Relaxed crystal structures

MoAlGe2 (P42/mnm), relaxed in r2SCAN:
{"group": "P4_2/mnm", "cell": {"a": 6.703, "c": 6.68}, "sites": [["Mo", "4f", 0.1547, 0.1547, 0], ["Al", "4c", 0, 0.5, 0], ["Ge", "8j", 0.3383, 0.3383, 0.2694]]}

MoAlGe2 (P42nm), relaxed in r2SCAN:
{"group": "P4_2nm", "cell": {"a": 6.516, "c": 7.146}, "sites": [["Mo", "4c", 0.1623, 0.1623, 0], ["Ge", "4b", 0, 0.5, 0.01], ["Al", "4c", 0.3426, 0.3426, 0.2685], ["Ge", "4c", 0.3436, 0.3436, 0.7324]]}

CoZnGa2 (P42/mnm), relaxed in r2SCAN:
{"group": "P4_2/mnm", "cell": {"a": 6.289, "c": 6.092}, "sites": [["Co", "4f", 0.1488, 0.1488, 0], ["Zn", "4c", 0, 0.5, 0], ["Ga", "8j", 0.3398, 0.3398, 0.2627]]}

MnGa2Ge (P42/mnm), relaxed in r2SCAN:
{"group": "P4_2/mnm", "cell": {"a": 6.111, "c": 6.966}, "sites": [["Mn", "4f", 0.163, 0.163, 0], ["Ge", "4c", 0, 0.5, 0], ["Ga", "8j", 0.3447, 0.3447, 0.2642]]}
